Relaxed surfaces of Cu21Pd3Au10Ag2 (C2/m)

Miller indices refer to the conventional cell with roughly a = 7.8 Å, b = 7.8 Å, c = 16.4 Å, beta = 97.0°. A slab's termination, or an adsorbate's site, needn't be the most stable one. Unless it was free, the lattice is the bulk crystal's, which may come from another functional.

A (113) slab (4 Ag, 20 Au, 42 Cu and 6 Pd atoms), relaxed in RPBE with the first 32 atoms held:
72
Lattice="5.6382 0 0 -1.4389 24.8291 0 0 0 23.1907" pbc="T T F"
Au 1.379 22.488 10.013
Cu 4.201 22.478 10
Au 2.813 13.179 10.292
Ag -0.001 13.232 10.356
Cu -0.079 24.72 10.439
Cu 2.839 24.72 10.439
Cu -0.001 2.083 10.678
Pd 2.818 2.083 10.678
Cu 1.358 4.276 10.917
Cu 4.276 4.275 10.916
Ag 4.199 15.764 10.999
Au 1.384 15.816 11.063
Au 2.818 6.507 11.343
Cu -0.003 6.518 11.355
Cu -0.049 18.12 11.529
Cu 2.815 18.125 11.535
Cu 1.385 8.76 11.755
Cu 4.246 8.765 11.76
Pd 1.382 20.43 11.938
Au 4.202 20.407 11.91
Au -0.005 11.096 12.192
Au 2.811 11.087 12.176
Cu -0.078 22.711 12.274
Cu 2.84 22.71 12.272
Cu 0 0 12.577
Cu 2.819 0 12.577
Cu 1.36 2.119 12.882
Cu 4.277 2.118 12.88
Au 1.389 13.742 12.978
Au 4.204 13.733 12.963
Au -0.003 4.422 13.244
Pd 2.817 4.399 13.216
Ag 4.2 20.092 7.197
Au 1.38 20.212 7.334
Cu -0.08 22.376 7.77
Cu 2.84 22.376 7.771
Au 4.198 24.624 8.077
Pd 1.379 24.646 8.194
Cu 1.364 2.024 8.506
Cu 4.272 2.025 8.506
Cu -0.001 4.13 8.809
Cu 2.817 4.132 8.842
Cu 1.359 6.258 9.12
Cu 4.273 6.257 9.117
Au 1.384 17.963 9.204
Au 4.202 17.968 9.191
Au -0.007 8.577 9.417
Pd 2.814 8.565 9.456
Cu -0.064 20.25 9.597
Cu 2.827 20.251 9.598
Cu 1.42 10.814 9.866
Cu 4.205 10.825 9.866
Cu -0.077 16.076 13.385
Cu 2.846 16.081 13.394
Cu 1.371 6.719 13.605
Cu 4.262 6.719 13.607
Cu 4.204 18.301 13.717
Au 1.381 18.283 13.85
Au 2.815 8.967 14.065
Ag -0.004 9.043 14.187
Cu -0.074 20.571 14.187
Cu 2.838 20.572 14.186
Pd 1.381 22.775 14.425
Cu 4.199 22.773 14.419
Cu 1.345 0.121 14.702
Cu 4.293 0.121 14.702
Cu -0.001 2.311 15.066
Au 2.819 2.254 15.19
Cu 1.412 4.481 15.532
Cu 4.222 4.481 15.533
Au -0.002 6.684 15.945
Au 2.817 6.718 15.895

A (113) slab (4 Ag, 20 Au, 42 Cu and 6 Pd atoms), relaxed in RPBE with the first 46 atoms held:
72
Lattice="5.6382 0 0 -1.4389 24.8291 0 0 0 23.1907" pbc="T T F"
Ag 4.2 20.092 5.947
Au 1.38 20.212 6.084
Cu -0.08 22.376 6.52
Cu 2.84 22.376 6.521
Au 4.198 24.624 6.827
Pd 1.379 24.646 6.944
Cu 1.364 2.024 7.256
Cu 4.272 2.025 7.256
Cu -0.001 4.13 7.559
Cu 2.817 4.132 7.592
Cu 1.359 6.258 7.87
Cu 4.273 6.257 7.867
Au 4.202 17.968 7.941
Au 1.384 17.963 7.954
Au -0.007 8.577 8.167
Pd 2.814 8.565 8.206
Cu -0.064 20.25 8.347
Cu 2.827 20.251 8.348
Cu 1.42 10.814 8.616
Cu 4.205 10.825 8.616
Au 1.379 22.488 8.763
Cu 4.201 22.478 8.75
Au 2.813 13.179 9.042
Ag -0.001 13.232 9.106
Cu -0.079 24.72 9.189
Cu 2.839 24.72 9.189
Cu -0.001 2.083 9.428
Pd 2.818 2.083 9.428
Cu 1.358 4.276 9.667
Cu 4.276 4.275 9.666
Ag 4.199 15.764 9.749
Au 1.384 15.816 9.813
Cu -0.003 6.518 10.105
Au 2.818 6.507 10.093
Cu -0.049 18.12 10.279
Cu 2.815 18.125 10.285
Cu 1.385 8.76 10.505
Cu 4.246 8.765 10.51
Pd 1.382 20.43 10.688
Au 4.202 20.407 10.66
Au -0.005 11.096 10.942
Au 2.811 11.087 10.926
Cu -0.078 22.711 11.024
Cu 2.84 22.71 11.022
Cu 0 0 11.327
Cu 2.819 0 11.327
Cu 1.377 2.113 11.62
Cu 4.26 2.113 11.62
Au 1.391 13.72 11.803
Au 4.214 13.707 11.822
Au -0.002 4.415 11.947
Pd 2.817 4.381 11.933
Cu -0.074 16.062 12.138
Cu 2.847 16.065 12.147
Cu 1.374 6.708 12.357
Cu 4.26 6.708 12.359
Cu 4.204 18.292 12.464
Au 1.382 18.275 12.596
Au 2.816 8.962 12.815
Ag -0.003 9.038 12.935
Cu -0.073 20.565 12.937
Cu 2.838 20.565 12.936
Pd 1.381 22.77 13.176
Cu 4.2 22.769 13.169
Cu 1.346 0.118 13.451
Cu 4.293 0.118 13.452
Cu -0.001 2.313 13.793
Au 2.819 2.257 13.933
Cu 1.407 4.486 14.246
Cu 4.229 4.486 14.246
Au 2.817 6.714 14.648
Au -0.002 6.684 14.695

A (113) slab (4 Ag, 20 Au, 42 Cu and 6 Pd atoms), relaxed in RPBE with the first 46 atoms held:
72
Lattice="5.6382 0 0 -1.4389 24.8291 0 0 0 23.1907" pbc="T T F"
Au -0.002 6.684 5.996
Au 2.817 6.718 6.045
Cu 1.412 4.481 6.409
Cu 4.222 4.481 6.408
Au 2.819 2.254 6.75
Cu -0.001 2.311 6.875
Cu 1.345 0.121 7.238
Cu 4.293 0.121 7.238
Pd 1.381 22.775 7.516
Cu 4.199 22.773 7.521
Ag -0.004 9.043 7.754
Cu -0.074 20.571 7.754
Cu 2.838 20.572 7.755
Au 2.815 8.967 7.876
Au 1.381 18.283 8.091
Cu 4.204 18.301 8.223
Cu 1.371 6.719 8.335
Cu 4.262 6.719 8.334
Cu 2.846 16.081 8.547
Cu -0.077 16.076 8.556
Au -0.003 4.422 8.696
Pd 2.817 4.399 8.724
Au 1.389 13.742 8.963
Au 4.204 13.733 8.978
Cu 1.36 2.119 9.059
Cu 4.277 2.118 9.06
Cu 0 0 9.364
Cu 2.819 0 9.364
Au -0.005 11.096 9.749
Cu -0.078 22.711 9.667
Cu 2.84 22.71 9.668
Au 2.811 11.087 9.764
Pd 1.382 20.43 10.003
Au 4.202 20.407 10.031
Cu 1.385 8.76 10.186
Cu 4.246 8.765 10.181
Cu -0.049 18.12 10.412
Cu 2.815 18.125 10.405
Cu -0.003 6.518 10.586
Au 2.818 6.507 10.598
Au 1.384 15.816 10.878
Ag 4.199 15.764 10.942
Cu 1.358 4.276 11.024
Cu 4.276 4.275 11.025
Cu -0.001 2.083 11.263
Pd 2.818 2.083 11.263
Cu -0.083 24.726 11.496
Cu 2.843 24.726 11.496
Au 2.82 13.174 11.735
Ag 0.008 13.249 11.751
Au 1.381 22.502 11.897
Cu 4.2 22.502 11.899
Cu 1.419 10.817 12.077
Cu 4.21 10.828 12.077
Cu -0.065 20.264 12.341
Cu 2.829 20.263 12.341
Au -0.006 8.577 12.522
Pd 2.816 8.568 12.481
Au 1.384 17.971 12.733
Au 4.202 17.975 12.747
Cu 1.36 6.262 12.822
Cu 4.273 6.261 12.824
Cu -0.001 4.135 13.132
Cu 2.817 4.136 13.099
Cu 1.365 2.03 13.436
Cu 4.271 2.03 13.436
Pd 1.379 24.649 13.736
Au 4.198 24.629 13.858
Cu -0.082 22.377 14.139
Cu 2.843 22.377 14.139
Au 1.381 20.221 14.602
Ag 4.2 20.097 14.743

A (113) slab with O added as an adsorbate (4 Ag, 20 Au, 42 Cu, 1 O and 6 Pd atoms), relaxed in RPBE with the first 46 atoms held:
73
Lattice="5.6382 0 0 -1.4389 24.8291 0 0 0 23.1907" pbc="T T F"
Ag 4.2 20.092 5.947
Au 1.38 20.212 6.084
Cu -0.08 22.376 6.52
Cu 2.84 22.376 6.521
Au 4.198 24.624 6.827
Pd 1.379 24.646 6.944
Cu 1.364 2.024 7.256
Cu 4.272 2.025 7.256
Cu -0.001 4.13 7.559
Cu 2.817 4.132 7.592
Cu 1.359 6.258 7.87
Cu 4.273 6.257 7.867
Au 4.202 17.968 7.941
Au 1.384 17.963 7.954
Au -0.007 8.577 8.167
Pd 2.814 8.565 8.206
Cu -0.064 20.25 8.347
Cu 2.827 20.251 8.348
Cu 1.42 10.814 8.616
Cu 4.205 10.825 8.616
Au 1.379 22.488 8.763
Cu 4.201 22.478 8.75
Au 2.813 13.179 9.042
Ag -0.001 13.232 9.106
Cu -0.079 24.72 9.189
Cu 2.839 24.72 9.189
Cu -0.001 2.083 9.428
Pd 2.818 2.083 9.428
Cu 1.358 4.276 9.667
Cu 4.276 4.275 9.666
Ag 4.199 15.764 9.749
Au 1.384 15.816 9.813
Cu -0.003 6.518 10.105
Au 2.818 6.507 10.093
Cu -0.049 18.12 10.279
Cu 2.815 18.125 10.285
Cu 1.385 8.76 10.505
Cu 4.246 8.765 10.51
Pd 1.382 20.43 10.688
Au 4.202 20.407 10.66
Au -0.005 11.096 10.942
Au 2.811 11.087 10.926
Cu -0.078 22.711 11.024
Cu 2.84 22.71 11.022
Cu 0 0 11.327
Cu 2.819 0 11.327
Cu 1.38 2.131 11.612
Cu 4.257 2.131 11.612
Au 1.389 13.691 11.803
Au 4.212 13.676 11.819
Au -0.001 4.431 11.947
Pd 2.818 4.401 11.943
Cu -0.065 16.012 12.145
Cu 2.839 16.015 12.155
Cu 1.374 6.724 12.357
Cu 4.262 6.724 12.358
Cu 4.206 18.221 12.416
Au 1.383 18.23 12.553
Au 2.815 8.976 12.817
Ag -0.004 9.058 12.939
Cu 0.007 20.508 13.009
Cu 2.758 20.513 13.005
Pd 1.381 22.853 13.156
Cu 4.204 22.859 13.263
Cu 1.34 0.188 13.441
Cu 4.299 0.186 13.44
Cu 0 2.365 13.798
Au 2.819 2.308 13.943
O 4.201 21.128 14.077
Cu 1.4 4.533 14.25
Cu 4.238 4.534 14.249
Au 0 6.746 14.702
Au 2.819 6.763 14.653

A (113) slab with O added as an adsorbate (4 Ag, 20 Au, 42 Cu, 1 O and 6 Pd atoms), relaxed in RPBE with the first 46 atoms held:
73
Lattice="5.6382 0 0 -1.4389 24.8291 0 0 0 23.1907" pbc="T T F"
Au -0.002 6.684 5.996
Au 2.817 6.718 6.045
Cu 1.412 4.481 6.409
Cu 4.222 4.481 6.408
Au 2.819 2.254 6.75
Cu -0.001 2.311 6.875
Cu 1.345 0.121 7.238
Cu 4.293 0.121 7.238
Pd 1.381 22.775 7.516
Cu 4.199 22.773 7.521
Ag -0.004 9.043 7.754
Cu -0.074 20.571 7.754
Cu 2.838 20.572 7.755
Au 2.815 8.967 7.876
Au 1.381 18.283 8.091
Cu 4.204 18.301 8.223
Cu 1.371 6.719 8.335
Cu 4.262 6.719 8.334
Cu 2.846 16.081 8.547
Cu -0.077 16.076 8.556
Au -0.003 4.422 8.696
Pd 2.817 4.399 8.724
Au 1.389 13.742 8.963
Au 4.204 13.733 8.978
Cu 1.36 2.119 9.059
Cu 4.277 2.118 9.06
Cu 0 0 9.364
Cu 2.819 0 9.364
Au -0.005 11.096 9.749
Cu -0.078 22.711 9.667
Cu 2.84 22.71 9.668
Au 2.811 11.087 9.764
Pd 1.382 20.43 10.003
Au 4.202 20.407 10.031
Cu 1.385 8.76 10.186
Cu 4.246 8.765 10.181
Cu -0.049 18.12 10.412
Cu 2.815 18.125 10.405
Cu -0.003 6.518 10.586
Au 2.818 6.507 10.598
Au 1.384 15.816 10.878
Ag 4.199 15.764 10.942
Cu 1.358 4.276 11.024
Cu 4.276 4.275 11.025
Cu -0.001 2.083 11.263
Pd 2.818 2.083 11.263
Cu -0.077 24.709 11.5
Cu 2.836 24.708 11.5
Au 2.815 13.221 11.737
Ag 0.003 13.277 11.747
Au 1.38 22.473 11.901
Cu 4.199 22.48 11.902
Cu 1.436 10.886 12.087
Cu 4.19 10.9 12.09
Cu -0.065 20.235 12.341
Cu 2.827 20.233 12.34
Pd 2.815 8.634 12.437
Au -0.008 8.678 12.471
Au 1.384 17.942 12.738
Au 4.203 17.953 12.75
Cu 1.445 6.303 12.88
Cu 4.187 6.302 12.882
Cu 2.818 4.033 13.06
Cu -0.004 4.022 13.206
Cu 1.361 1.92 13.416
Cu 4.274 1.919 13.416
Pd 1.378 24.568 13.764
Au 4.197 24.538 13.875
O -0.002 5.747 13.996
Cu -0.08 22.301 14.15
Cu 2.838 22.301 14.15
Au 1.379 20.145 14.614
Ag 4.199 20.027 14.762

A (113) slab with O added as an adsorbate (4 Ag, 20 Au, 42 Cu, 1 O and 6 Pd atoms), relaxed in RPBE with the first 46 atoms held:
73
Lattice="5.6382 0 0 -1.4389 24.8291 0 0 0 23.1907" pbc="T T F"
Au -0.002 6.684 5.996
Au 2.817 6.718 6.045
Cu 1.412 4.481 6.409
Cu 4.222 4.481 6.408
Au 2.819 2.254 6.75
Cu -0.001 2.311 6.875
Cu 1.345 0.121 7.238
Cu 4.293 0.121 7.238
Pd 1.381 22.775 7.516
Cu 4.199 22.773 7.521
Ag -0.004 9.043 7.754
Cu -0.074 20.571 7.754
Cu 2.838 20.572 7.755
Au 2.815 8.967 7.876
Au 1.381 18.283 8.091
Cu 4.204 18.301 8.223
Cu 1.371 6.719 8.335
Cu 4.262 6.719 8.334
Cu 2.846 16.081 8.547
Cu -0.077 16.076 8.556
Au -0.003 4.422 8.696
Pd 2.817 4.399 8.724
Au 1.389 13.742 8.963
Au 4.204 13.733 8.978
Cu 1.36 2.119 9.059
Cu 4.277 2.118 9.06
Cu 0 0 9.364
Cu 2.819 0 9.364
Au -0.005 11.096 9.749
Cu -0.078 22.711 9.667
Cu 2.84 22.71 9.668
Au 2.811 11.087 9.764
Pd 1.382 20.43 10.003
Au 4.202 20.407 10.031
Cu 1.385 8.76 10.186
Cu 4.246 8.765 10.181
Cu -0.049 18.12 10.412
Cu 2.815 18.125 10.405
Cu -0.003 6.518 10.586
Au 2.818 6.507 10.598
Au 1.384 15.816 10.878
Ag 4.199 15.764 10.942
Cu 1.358 4.276 11.024
Cu 4.276 4.275 11.025
Cu -0.001 2.083 11.263
Pd 2.818 2.083 11.263
Cu -0.081 24.716 11.502
Cu 2.836 24.724 11.508
Au 2.818 13.205 11.747
Ag 0.007 13.27 11.764
Au 1.378 22.485 11.899
Cu 4.197 22.485 11.899
Cu 1.408 10.867 12.083
Cu 4.209 10.882 12.087
Cu -0.066 20.247 12.339
Cu 2.825 20.245 12.34
Pd 2.806 8.628 12.447
Au -0.019 8.633 12.5
Au 1.382 17.953 12.738
Au 4.201 17.965 12.746
Cu 1.34 6.333 12.757
Cu 4.253 6.355 12.93
Cu 0.086 4.124 13.211
Cu 2.693 4.119 13.2
Cu 1.357 1.959 13.406
Cu 4.276 1.953 13.414
Pd 1.371 24.593 13.76
Au 4.192 24.569 13.872
O 4.204 4.838 14.112
Cu -0.085 22.33 14.145
Cu 2.835 22.325 14.143
Au 1.373 20.171 14.612
Ag 4.194 20.052 14.757
